Relaxed structures from a DFT study of the etch step (*N)3SiF + H2O(g) → (*N)2SiF(OH) + *NH (H2O breaking the Si-N back bond) on amorphous Si3N4 with 4.3 NH2 and 4.3 NH per nm²

They can include metastable forms, forms that only their symmetry keeps from distorting, and reference structures, such as a clean host or a free molecule. Many lattices were held, and may come from another functional. Learned potentials proposed many of the starting structures, and made any amorphous part.

A slab (1 F, 28 H, 45 N, 1 O and 31 Si atoms), relaxed in r2SCAN+rVV10 with the first 39 atoms held:
106
Lattice="10.7284 0 0 0.5929 10.8538 0 0 0 25" pbc="T T F"
H 2.188 4.547 6
H 5.754 2.33 6.18
H 10.494 4.261 6.169
H 3.997 7.335 6.398
H 6.981 8.052 6.418
H 3.483 2.948 6.589
H 6.258 10.457 6.727
H 5.228 4.859 6.786
Si 1.007 4.577 6.898
H 1.956 8.568 7.009
H 10.335 1.802 7.179
N 3.734 6.919 7.282
Si 5.192 1.868 7.478
N 3.711 2.662 7.536
N 8.811 6.255 7.483
H 2.967 10.382 7.474
N 5.474 0.144 7.553
H 8.732 0.884 7.606
H 11.187 8.916 7.608
N 0.959 6.191 7.706
Si 7.428 7.49 7.714
N 8.138 0.096 7.828
Si 4.791 5.75 7.882
Si 2.231 7.385 7.867
N 10.335 8.554 8.019
N 1.193 3.546 8.275
Si 10.277 6.88 8.401
N 3.258 10.443 8.433
Si 10.619 2.415 8.501
N 6.178 6.616 8.522
Si 6.697 0.455 8.707
N 6.376 2.136 8.839
Si 2.889 3.427 8.774
Si 9.291 9.658 8.783
Si 8.696 4.95 8.914
N 7.897 8.588 8.904
N 9.094 3.269 8.985
N 3.942 4.813 9.137
N 2.371 7.853 9.543
Si 2.263 0.794 9.615
N 0.542 1.14 9.559
Si 3.486 9.261 9.629
Si 7.495 3.029 9.838
N 9.806 5.957 9.785
N 7.279 4.744 9.903
N 3.074 2.263 9.997
N 4.981 8.624 9.995
Si 6.638 8.919 10.04
Si 6.421 6.204 10.215
N 7.102 10.532 10.342
N 9.645 10.527 10.311
Si 3.924 5.097 10.824
N 3.435 10.561 10.802
Si 10.53 0.265 10.893
Si 1.96 7.081 11.11
N 7.033 7.589 11.101
N 5.01 6.287 11.249
N 2.3 5.349 11.286
Si 10.038 5.76 11.449
N 7.786 2.456 11.455
Si 8.426 10.342 11.507
Si 3.661 2.449 11.616
N 4.641 3.792 11.591
Si 4.698 7.95 11.615
N 0.976 9.682 11.593
N 10.516 4.12 11.831
N 11.103 7.067 11.751
N 3.035 8 12.144
N 4.742 1.269 12.237
N 10.489 1.357 12.262
Si 9.429 2.758 12.281
Si 1.445 4.237 12.332
Si 4.378 10.706 12.261
Si 10.641 8.591 12.425
N 8.961 8.865 12.359
Si 6.448 1.772 12.544
H 5.097 4.007 12.476
N 8.755 6.048 12.549
Si 7.913 7.527 12.547
N 2.229 2.712 12.579
N 5.266 9.28 12.585
Si 2.139 9.374 12.847
N 7.387 0.389 12.899
H 8.399 5.25 13.071
Si 1.272 1.407 13.235
N 2.945 10.841 13.306
H 5.776 9.128 13.452
H 7.862 10.667 13.722
N 6.18 2.881 13.822
F 1.432 4.922 13.798
N 8.985 3.2 13.898
N 0.851 8.842 13.87
N 7.039 7.656 14.041
H 6.937 3.423 14.215
H 6.341 6.944 14.227
H 8.585 2.425 14.42
H 9.814 3.481 14.417
H 9.715 6.22 14.371
H 5.409 2.723 14.452
H 0.877 8.168 14.623
N 0.773 1.858 14.816
H 7.656 7.702 14.848
H 0.104 1.223 15.237
H 10.949 5.915 15.182
O 10.109 6.386 15.245
H 1.538 1.991 15.467

A slab (1 F, 28 H, 45 N, 1 O and 31 Si atoms), relaxed in r2SCAN+rVV10 with the first 39 atoms held:
106
Lattice="10.7284 0 0 0.5929 10.8538 0 0 0 25" pbc="T T F"
H 2.188 4.547 6
H 5.754 2.33 6.18
H 10.494 4.261 6.169
H 3.997 7.335 6.398
H 6.981 8.052 6.418
H 3.483 2.948 6.589
H 6.258 10.457 6.727
H 5.228 4.859 6.786
Si 1.007 4.577 6.898
H 1.956 8.568 7.009
H 10.335 1.802 7.179
N 3.734 6.919 7.282
Si 5.192 1.868 7.478
N 3.711 2.662 7.536
N 8.811 6.255 7.483
H 2.967 10.382 7.474
N 5.474 0.144 7.553
H 8.732 0.884 7.606
H 11.187 8.916 7.608
N 0.959 6.191 7.706
Si 7.428 7.49 7.714
N 8.138 0.096 7.828
Si 4.791 5.75 7.882
Si 2.231 7.385 7.867
N 10.335 8.554 8.019
N 1.193 3.546 8.275
Si 10.277 6.88 8.401
N 3.258 10.443 8.433
Si 10.619 2.415 8.501
N 6.178 6.616 8.522
Si 6.697 0.455 8.707
N 6.376 2.136 8.839
Si 2.889 3.427 8.774
Si 9.291 9.658 8.783
Si 8.696 4.95 8.914
N 7.897 8.588 8.904
N 9.094 3.269 8.985
N 3.942 4.813 9.137
N 2.371 7.853 9.543
Si 2.26 0.793 9.619
N 0.539 1.14 9.563
Si 3.485 9.262 9.626
Si 7.494 3.031 9.84
N 9.801 5.961 9.786
N 7.274 4.743 9.892
N 3.073 2.263 10.002
N 4.982 8.632 9.982
Si 6.638 8.925 10.034
Si 6.423 6.203 10.215
N 7.102 10.535 10.342
N 9.644 10.522 10.314
Si 3.926 5.094 10.82
N 3.425 10.555 10.808
Si 10.522 0.271 10.899
Si 1.963 7.075 11.102
N 7.007 7.605 11.114
N 5.006 6.287 11.229
N 2.305 5.346 11.288
N 7.783 2.462 11.461
Si 10.027 5.76 11.451
Si 8.425 10.332 11.512
Si 3.661 2.451 11.622
N 4.644 3.793 11.597
Si 4.73 7.951 11.598
N 0.964 9.687 11.612
N 11.108 7.06 11.74
N 10.516 4.122 11.829
N 3.045 7.989 12.148
N 4.736 1.268 12.243
N 10.481 1.365 12.266
Si 9.418 2.772 12.288
Si 1.439 4.24 12.332
Si 4.371 10.707 12.267
Si 10.639 8.572 12.422
N 8.96 8.856 12.367
H 5.076 4.048 12.481
N 8.718 6.032 12.511
Si 6.446 1.772 12.55
N 2.228 2.717 12.587
Si 7.902 7.513 12.56
N 5.252 9.282 12.59
Si 2.138 9.374 12.843
N 7.379 0.383 12.894
Si 1.264 1.412 13.236
H 8.579 5.326 13.229
N 2.934 10.843 13.309
H 5.802 9.135 13.433
H 3.563 6.848 13.744
H 7.875 10.679 13.731
F 1.431 4.936 13.796
N 6.197 2.833 13.862
N 8.995 3.229 13.906
N 0.868 8.788 13.873
N 7.001 7.645 14.028
H 6.858 3.536 14.156
H 6.221 7.014 14.202
H 8.498 2.51 14.423
H 5.331 2.825 14.376
H 9.851 3.413 14.428
O 4.01 6.326 14.438
H 3.367 5.632 14.627
H 0.994 8.061 14.566
N 0.761 1.862 14.818
H 7.562 7.713 14.868
H 0.071 1.24 15.225
H 1.521 1.971 15.48

A slab (1 F, 28 H, 45 N, 1 O and 31 Si atoms), relaxed in r2SCAN+rVV10 with the first 39 atoms held:
106
Lattice="10.7284 0 0 0.5929 10.8538 0 0 0 25" pbc="T T F"
H 2.188 4.547 6
H 5.754 2.33 6.18
H 10.494 4.261 6.169
H 3.997 7.335 6.398
H 6.981 8.052 6.418
H 3.483 2.948 6.589
H 6.258 10.457 6.727
H 5.228 4.859 6.786
Si 1.007 4.577 6.898
H 1.956 8.568 7.009
H 10.335 1.802 7.179
N 3.734 6.919 7.282
Si 5.192 1.868 7.478
N 3.711 2.662 7.536
N 8.811 6.255 7.483
H 2.967 10.382 7.474
N 5.474 0.144 7.553
H 8.732 0.884 7.606
H 11.187 8.916 7.608
N 0.959 6.191 7.706
Si 7.428 7.49 7.714
N 8.138 0.096 7.828
Si 4.791 5.75 7.882
Si 2.231 7.385 7.867
N 10.335 8.554 8.019
N 1.193 3.546 8.275
Si 10.277 6.88 8.401
N 3.258 10.443 8.433
Si 10.619 2.415 8.501
N 6.178 6.616 8.522
Si 6.697 0.455 8.707
N 6.376 2.136 8.839
Si 2.889 3.427 8.774
Si 9.291 9.658 8.783
Si 8.696 4.95 8.914
N 7.897 8.588 8.904
N 9.094 3.269 8.985
N 3.942 4.813 9.137
N 2.371 7.853 9.543
Si 2.261 0.792 9.618
N 0.541 1.142 9.562
Si 3.486 9.261 9.628
Si 7.495 3.029 9.842
N 9.8 5.96 9.787
N 7.273 4.743 9.892
N 3.073 2.262 9.997
N 4.981 8.619 9.986
Si 6.639 8.922 10.039
Si 6.431 6.205 10.221
N 7.101 10.533 10.341
N 9.644 10.532 10.31
Si 3.927 5.09 10.815
N 3.434 10.558 10.805
Si 10.523 0.277 10.899
Si 1.965 7.077 11.104
N 7.019 7.601 11.115
N 2.312 5.348 11.287
N 5.011 6.282 11.265
N 7.786 2.462 11.461
Si 10.027 5.761 11.453
Si 8.427 10.34 11.507
Si 3.661 2.447 11.615
N 4.653 3.784 11.577
Si 4.708 7.962 11.608
N 0.967 9.693 11.607
N 11.109 7.062 11.738
N 10.523 4.128 11.841
N 3.039 7.999 12.138
N 4.738 1.269 12.242
N 10.485 1.369 12.268
Si 9.42 2.776 12.294
Si 1.448 4.247 12.341
Si 4.372 10.709 12.27
Si 10.644 8.579 12.413
N 8.97 8.865 12.353
H 5.098 3.998 12.465
N 8.712 6.031 12.508
Si 6.448 1.772 12.555
N 2.234 2.72 12.582
Si 7.919 7.525 12.56
N 5.254 9.284 12.591
Si 2.14 9.373 12.841
N 7.38 0.383 12.893
Si 1.27 1.418 13.235
H 8.61 5.345 13.253
H 4.795 5.855 13.251
N 2.933 10.844 13.309
H 5.823 9.134 13.422
H 7.881 10.681 13.733
F 1.467 4.957 13.794
N 6.204 2.827 13.87
N 8.995 3.239 13.907
N 0.864 8.791 13.87
H 6.828 3.584 14.104
N 7.067 7.711 14.051
O 4.694 5.711 14.208
H 5.299 2.913 14.305
H 6.356 7.037 14.329
H 8.458 2.549 14.424
H 9.851 3.395 14.438
H 3.748 5.834 14.354
H 0.988 8.05 14.547
N 0.775 1.886 14.813
H 7.67 7.904 14.842
H 0.107 1.26 15.248
H 1.54 2.042 15.46

A slab (1 F, 28 H, 45 N, 1 O and 31 Si atoms), relaxed in r2SCAN+rVV10 with the first 39 atoms held:
106
Lattice="10.7284 0 0 0.5929 10.8538 0 0 0 25" pbc="T T F"
H 2.188 4.547 6
H 5.754 2.33 6.18
H 10.494 4.261 6.169
H 3.997 7.335 6.398
H 6.981 8.052 6.418
H 3.483 2.948 6.589
H 6.258 10.457 6.727
H 5.228 4.859 6.786
Si 1.007 4.577 6.898
H 1.956 8.568 7.009
H 10.335 1.802 7.179
N 3.734 6.919 7.282
Si 5.192 1.868 7.478
N 3.711 2.662 7.536
N 8.811 6.255 7.483
H 2.967 10.382 7.474
N 5.474 0.144 7.553
H 8.732 0.884 7.606
H 11.187 8.916 7.608
N 0.959 6.191 7.706
Si 7.428 7.49 7.714
N 8.138 0.096 7.828
Si 4.791 5.75 7.882
Si 2.231 7.385 7.867
N 10.335 8.554 8.019
N 1.193 3.546 8.275
Si 10.277 6.88 8.401
N 3.258 10.443 8.433
Si 10.619 2.415 8.501
N 6.178 6.616 8.522
Si 6.697 0.455 8.707
N 6.376 2.136 8.839
Si 2.889 3.427 8.774
Si 9.291 9.658 8.783
Si 8.696 4.95 8.914
N 7.897 8.588 8.904
N 9.094 3.269 8.985
N 3.942 4.813 9.137
N 2.371 7.853 9.543
Si 2.258 0.791 9.617
N 0.538 1.137 9.559
Si 3.489 9.261 9.629
Si 7.497 3.029 9.84
N 9.802 5.959 9.783
N 7.273 4.741 9.891
N 3.062 2.265 10.005
N 4.982 8.624 9.997
Si 6.641 8.918 10.041
Si 6.429 6.203 10.217
N 7.101 10.532 10.343
N 9.643 10.522 10.315
Si 3.93 5.098 10.823
N 3.433 10.56 10.805
Si 10.523 0.269 10.896
Si 1.962 7.077 11.104
N 7.041 7.591 11.1
N 5.016 6.287 11.25
N 2.305 5.347 11.283
Si 10.029 5.757 11.445
N 7.792 2.459 11.459
Si 8.422 10.34 11.513
Si 3.666 2.447 11.615
N 4.639 3.792 11.593
Si 4.702 7.948 11.615
N 0.964 9.688 11.613
N 11.105 7.061 11.739
N 10.521 4.118 11.819
N 3.035 7.996 12.14
N 4.739 1.272 12.249
N 10.49 1.365 12.262
Si 9.423 2.77 12.284
Si 1.438 4.247 12.326
Si 4.376 10.707 12.268
Si 10.639 8.576 12.421
N 8.961 8.865 12.375
H 5.122 4.005 12.463
N 8.718 6.019 12.506
Si 7.922 7.511 12.547
Si 6.451 1.783 12.563
N 2.238 2.721 12.607
N 5.262 9.279 12.588
Si 2.139 9.365 12.843
N 7.382 0.39 12.899
Si 1.261 1.399 13.241
H 8.622 5.336 13.253
N 2.936 10.836 13.307
H 5.767 9.117 13.454
H 7.877 10.685 13.735
N 6.22 2.886 13.832
F 1.424 4.935 13.791
N 9.024 3.223 13.91
N 0.865 8.786 13.875
N 7.043 7.641 14.038
H 6.944 3.528 14.116
H 3.115 3.174 14.32
H 6.435 6.868 14.283
H 8.536 2.497 14.427
H 5.387 2.908 14.411
H 9.892 3.388 14.419
H 0.995 8.039 14.545
N 0.779 1.855 14.825
H 7.624 7.858 14.839
O 3.552 3.314 15.183
H 0.107 1.228 15.253
H 1.556 1.993 15.463
H 3.2 4.165 15.465

A slab (1 F, 28 H, 45 N, 1 O and 31 Si atoms), relaxed in r2SCAN+rVV10 with the first 39 atoms held:
106
Lattice="10.7284 0 0 0.5929 10.8538 0 0 0 25" pbc="T T F"
H 2.188 4.547 6
H 5.754 2.33 6.18
H 10.494 4.261 6.169
H 3.997 7.335 6.398
H 6.981 8.052 6.418
H 3.483 2.948 6.589
H 6.258 10.457 6.727
H 5.228 4.859 6.786
Si 1.007 4.577 6.898
H 1.956 8.568 7.009
H 10.335 1.802 7.179
N 3.734 6.919 7.282
Si 5.192 1.868 7.478
N 3.711 2.662 7.536
N 8.811 6.255 7.483
H 2.967 10.382 7.474
N 5.474 0.144 7.553
H 8.732 0.884 7.606
H 11.187 8.916 7.608
N 0.959 6.191 7.706
Si 7.428 7.49 7.714
N 8.138 0.096 7.828
Si 4.791 5.75 7.882
Si 2.231 7.385 7.867
N 10.335 8.554 8.019
N 1.193 3.546 8.275
Si 10.277 6.88 8.401
N 3.258 10.443 8.433
Si 10.619 2.415 8.501
N 6.178 6.616 8.522
Si 6.697 0.455 8.707
N 6.376 2.136 8.839
Si 2.889 3.427 8.774
Si 9.291 9.658 8.783
Si 8.696 4.95 8.914
N 7.897 8.588 8.904
N 9.094 3.269 8.985
N 3.942 4.813 9.137
N 2.371 7.853 9.543
Si 2.263 0.794 9.616
N 0.542 1.14 9.559
Si 3.486 9.261 9.629
Si 7.495 3.03 9.837
N 9.804 5.96 9.785
N 7.273 4.741 9.889
N 3.073 2.264 10.001
N 4.98 8.625 9.996
Si 6.638 8.92 10.038
Si 6.426 6.203 10.218
N 7.101 10.533 10.342
N 9.644 10.53 10.311
Si 3.929 5.096 10.822
N 3.436 10.561 10.804
Si 10.528 0.265 10.893
Si 1.961 7.08 11.111
N 7.03 7.596 11.101
N 5.013 6.286 11.249
N 2.305 5.347 11.29
Si 10.025 5.757 11.448
N 7.786 2.458 11.458
Si 8.426 10.339 11.507
Si 3.663 2.45 11.619
N 4.645 3.791 11.589
Si 4.704 7.948 11.615
N 0.973 9.679 11.593
N 10.514 4.119 11.832
N 11.105 7.057 11.76
N 3.037 8 12.143
N 4.74 1.27 12.246
N 10.49 1.358 12.261
Si 9.423 2.762 12.284
Si 1.441 4.237 12.324
Si 4.379 10.705 12.264
Si 10.639 8.585 12.423
N 8.961 8.864 12.356
Si 6.45 1.773 12.545
H 5.114 4.01 12.464
N 8.7 6.013 12.491
Si 7.919 7.513 12.542
N 2.231 2.718 12.586
N 5.264 9.278 12.592
Si 2.138 9.372 12.843
N 7.385 0.387 12.898
Si 1.273 1.407 13.229
H 8.635 5.374 13.278
N 2.942 10.841 13.306
H 5.798 9.132 13.445
H 7.859 10.663 13.719
N 6.196 2.881 13.823
F 1.405 4.931 13.797
N 9.008 3.177 13.919
N 0.853 8.835 13.87
N 7.058 7.653 14.045
H 6.94 3.462 14.183
H 6.358 6.938 14.218
H 8.566 2.404 14.409
H 5.408 2.764 14.44
H 9.87 3.36 14.431
H 0.892 8.158 14.62
H 10.789 5.927 14.704
N 0.786 1.854 14.822
H 7.704 7.642 14.83
H 0.134 1.2 15.243
O 10.226 6.41 15.329
H 1.571 1.965 15.454
H 10.461 6.038 16.184

A slab (1 F, 28 H, 45 N, 1 O and 31 Si atoms), relaxed in r2SCAN+rVV10 with the first 39 atoms held:
106
Lattice="10.7284 0 0 0.5929 10.8538 0 0 0 25" pbc="T T F"
H 2.188 4.547 6
H 5.754 2.33 6.18
H 10.494 4.261 6.169
H 3.997 7.335 6.398
H 6.981 8.052 6.418
H 3.483 2.948 6.589
H 6.258 10.457 6.727
H 5.228 4.859 6.786
Si 1.007 4.577 6.898
H 1.956 8.568 7.009
H 10.335 1.802 7.179
N 3.734 6.919 7.282
Si 5.192 1.868 7.478
N 3.711 2.662 7.536
N 8.811 6.255 7.483
H 2.967 10.382 7.474
N 5.474 0.144 7.553
H 8.732 0.884 7.606
H 11.187 8.916 7.608
N 0.959 6.191 7.706
Si 7.428 7.49 7.714
N 8.138 0.096 7.828
Si 4.791 5.75 7.882
Si 2.231 7.385 7.867
N 10.335 8.554 8.019
N 1.193 3.546 8.275
Si 10.277 6.88 8.401
N 3.258 10.443 8.433
Si 10.619 2.415 8.501
N 6.178 6.616 8.522
Si 6.697 0.455 8.707
N 6.376 2.136 8.839
Si 2.889 3.427 8.774
Si 9.291 9.658 8.783
Si 8.696 4.95 8.914
N 7.897 8.588 8.904
N 9.094 3.269 8.985
N 3.942 4.813 9.137
N 2.371 7.853 9.543
Si 2.257 0.789 9.619
N 0.538 1.141 9.556
Si 3.495 9.257 9.629
Si 7.486 3.031 9.843
N 9.813 5.964 9.776
N 7.284 4.746 9.905
N 3.035 2.275 10.023
N 4.992 8.624 10.003
Si 6.65 8.92 10.049
Si 6.451 6.217 10.218
N 7.111 10.532 10.345
N 9.65 10.528 10.316
Si 3.976 5.111 10.815
N 3.432 10.556 10.8
Si 10.53 0.276 10.903
H 0.291 3.693 11.047
Si 1.994 7.087 11.134
N 7.076 7.595 11.102
N 5.054 6.297 11.258
N 2.405 5.385 11.43
Si 10.048 5.752 11.435
N 7.732 2.423 11.455
N 4.711 3.774 11.524
Si 8.434 10.33 11.516
Si 3.686 2.46 11.615
Si 4.711 7.959 11.626
N 0.966 9.699 11.617
N 10.309 4.054 11.68
N 0.396 7.061 11.721
N 3.049 8.04 12.148
N 4.748 1.255 12.207
N 10.522 1.401 12.248
Si 9.342 2.723 12.278
Si 4.372 10.711 12.261
H 5.162 4.014 12.401
Si 10.659 8.568 12.421
N 8.982 8.863 12.381
Si 6.43 1.742 12.544
N 8.802 6.053 12.569
Si 7.944 7.513 12.56
N 5.271 9.292 12.594
N 2.356 2.799 12.717
Si 2.139 9.406 12.849
N 7.384 0.372 12.904
Si 2.242 4.521 12.963
Si 1.299 1.501 13.24
H 8.545 5.29 13.19
N 2.338 0.036 13.293
H 5.809 9.155 13.445
H 10.913 4.829 13.748
F 3.541 4.929 13.832
H 7.916 10.679 13.751
N 6.168 2.8 13.868
N 8.987 3.198 13.904
N 0.884 8.784 13.876
O 1.095 5.016 13.999
N 7.016 7.628 14.022
H 6.767 3.57 14.118
H 6.269 6.953 14.152
H 5.252 2.858 14.287
H 8.334 2.588 14.387
H 9.858 3.122 14.441
H 1.034 8.027 14.531
N 0.75 1.903 14.823
H 7.58 7.64 14.864
H 0.2 1.172 15.263
H 1.481 2.188 15.464

A slab (1 F, 28 H, 45 N, 1 O and 31 Si atoms), relaxed in r2SCAN+rVV10 with the first 39 atoms held:
106
Lattice="10.7284 0 0 0.5929 10.8538 0 0 0 25" pbc="T T F"
H 2.188 4.547 6
H 5.754 2.33 6.18
H 10.494 4.261 6.169
H 3.997 7.335 6.398
H 6.981 8.052 6.418
H 3.483 2.948 6.589
H 6.258 10.457 6.727
H 5.228 4.859 6.786
Si 1.007 4.577 6.898
H 1.956 8.568 7.009
H 10.335 1.802 7.179
N 3.734 6.919 7.282
Si 5.192 1.868 7.478
N 3.711 2.662 7.536
N 8.811 6.255 7.483
H 2.967 10.382 7.474
N 5.474 0.144 7.553
H 8.732 0.884 7.606
H 11.187 8.916 7.608
N 0.959 6.191 7.706
Si 7.428 7.49 7.714
N 8.138 0.096 7.828
Si 4.791 5.75 7.882
Si 2.231 7.385 7.867
N 10.335 8.554 8.019
N 1.193 3.546 8.275
Si 10.277 6.88 8.401
N 3.258 10.443 8.433
Si 10.619 2.415 8.501
N 6.178 6.616 8.522
Si 6.697 0.455 8.707
N 6.376 2.136 8.839
Si 2.889 3.427 8.774
Si 9.291 9.658 8.783
Si 8.696 4.95 8.914
N 7.897 8.588 8.904
N 9.094 3.269 8.985
N 3.942 4.813 9.137
N 2.371 7.853 9.543
Si 2.257 0.788 9.618
N 0.539 1.145 9.563
Si 3.493 9.257 9.631
Si 7.486 3.029 9.841
N 9.811 5.973 9.781
N 7.282 4.744 9.902
N 3.047 2.268 10.011
N 4.991 8.629 10.004
Si 6.649 8.923 10.046
Si 6.454 6.216 10.219
N 7.116 10.531 10.346
N 9.654 10.527 10.315
Si 3.983 5.11 10.814
N 3.426 10.556 10.806
Si 10.531 0.274 10.907
H 0.264 3.68 10.985
Si 1.996 7.089 11.139
N 7.065 7.603 11.104
N 5.055 6.297 11.257
N 7.733 2.404 11.444
N 2.413 5.386 11.441
Si 10.054 5.738 11.446
N 4.732 3.768 11.504
Si 8.44 10.326 11.514
Si 3.714 2.45 11.592
N 10.293 4.038 11.629
Si 4.718 7.96 11.628
N 0.965 9.698 11.625
N 0.405 7.049 11.739
N 3.053 8.043 12.15
N 4.761 1.243 12.193
N 10.519 1.403 12.257
Si 9.343 2.734 12.255
Si 4.371 10.711 12.264
H 5.19 4.005 12.379
Si 10.661 8.56 12.426
N 8.986 8.858 12.375
Si 6.439 1.731 12.543
N 8.783 6.043 12.547
Si 7.946 7.508 12.554
N 5.265 9.292 12.604
N 2.388 2.783 12.689
N 7.402 0.369 12.909
Si 2.139 9.407 12.855
Si 2.276 4.5 12.951
Si 1.307 1.512 13.214
H 8.568 5.303 13.209
N 2.334 0.044 13.303
H 5.824 9.157 13.441
H 7.915 10.663 13.746
F 3.599 4.909 13.797
N 6.165 2.777 13.871
N 8.93 3.238 13.859
N 0.885 8.783 13.882
O 1.077 4.887 13.981
N 7.026 7.637 14.022
H 6.788 3.528 14.126
H 6.294 6.949 14.169
H 5.237 2.872 14.253
H 8.439 2.552 14.422
H 9.753 3.526 14.373
H 0.877 4.092 14.515
H 1.035 8.026 14.537
N 0.815 2.017 14.808
H 7.6 7.67 14.858
H 10.732 1.518 15.159
H 1.562 1.891 15.484

A slab (1 F, 28 H, 45 N, 1 O and 31 Si atoms), relaxed in r2SCAN+rVV10 with the first 39 atoms held:
106
Lattice="10.7284 0 0 0.5929 10.8538 0 0 0 25" pbc="T T F"
H 2.188 4.547 6
H 5.754 2.33 6.18
H 10.494 4.26 6.169
H 3.997 7.335 6.398
H 6.981 8.052 6.418
H 3.483 2.948 6.589
H 6.258 10.457 6.727
H 5.228 4.858 6.786
Si 1.007 4.578 6.898
H 1.956 8.568 7.009
H 10.335 1.802 7.178
N 3.734 6.919 7.282
Si 5.192 1.868 7.478
N 3.711 2.662 7.536
N 8.811 6.255 7.483
H 2.967 10.382 7.474
N 5.474 0.144 7.553
H 8.732 0.884 7.606
H 11.187 8.916 7.608
N 0.959 6.191 7.706
Si 7.428 7.49 7.714
N 8.138 0.096 7.828
Si 4.791 5.75 7.882
Si 2.231 7.385 7.867
N 10.335 8.554 8.019
N 1.193 3.546 8.276
Si 10.277 6.88 8.401
N 3.258 10.443 8.433
Si 10.619 2.415 8.501
N 6.178 6.616 8.522
Si 6.696 0.455 8.708
N 6.376 2.136 8.84
Si 2.89 3.427 8.774
Si 9.291 9.658 8.783
Si 8.696 4.95 8.914
N 7.897 8.588 8.904
N 9.094 3.269 8.985
N 3.942 4.813 9.137
N 2.371 7.853 9.543
Si 2.257 0.79 9.621
N 0.537 1.14 9.558
Si 3.498 9.258 9.628
Si 7.487 3.027 9.846
N 9.809 5.982 9.779
N 7.286 4.744 9.906
N 3.033 2.276 10.027
N 4.993 8.623 10.004
Si 6.651 8.918 10.05
Si 6.454 6.215 10.217
N 7.112 10.53 10.346
N 9.651 10.523 10.317
Si 3.985 5.109 10.815
N 3.434 10.554 10.801
Si 10.53 0.272 10.905
H 0.261 3.685 10.961
Si 2 7.085 11.138
N 7.08 7.593 11.1
N 5.058 6.297 11.258
N 7.738 2.406 11.449
N 2.416 5.386 11.43
Si 10.042 5.732 11.432
N 4.714 3.771 11.523
Si 8.434 10.331 11.516
Si 3.686 2.461 11.622
N 10.295 4.038 11.613
Si 4.714 7.958 11.628
N 0.967 9.683 11.608
N 0.409 7.03 11.778
N 4.751 1.257 12.211
N 3.051 8.038 12.154
N 10.517 1.392 12.254
Si 9.355 2.732 12.263
Si 4.377 10.713 12.261
H 5.18 4.004 12.396
Si 10.657 8.569 12.428
N 8.983 8.858 12.378
Si 6.439 1.741 12.549
N 8.805 6.046 12.571
Si 7.947 7.504 12.557
N 5.275 9.293 12.592
N 2.352 2.799 12.726
Si 2.145 9.414 12.845
N 7.391 0.368 12.909
Si 2.255 4.518 12.96
Si 1.29 1.502 13.249
H 8.549 5.278 13.19
N 2.343 0.039 13.29
H 5.805 9.149 13.447
H 0.63 5.835 13.613
H 7.906 10.667 13.75
F 3.571 4.887 13.828
N 6.191 2.81 13.857
N 8.995 3.27 13.867
O 1.06 5.03 13.937
N 0.88 8.816 13.877
N 7.018 7.623 14.02
H 6.862 3.505 14.146
H 6.294 6.925 14.161
H 5.293 2.883 14.308
H 9.876 3.514 14.323
H 8.549 2.574 14.455
H 1.014 8.138 14.615
N 0.749 1.884 14.831
H 7.585 7.662 14.859
H 10.778 1.251 15.2
H 1.483 1.995 15.519
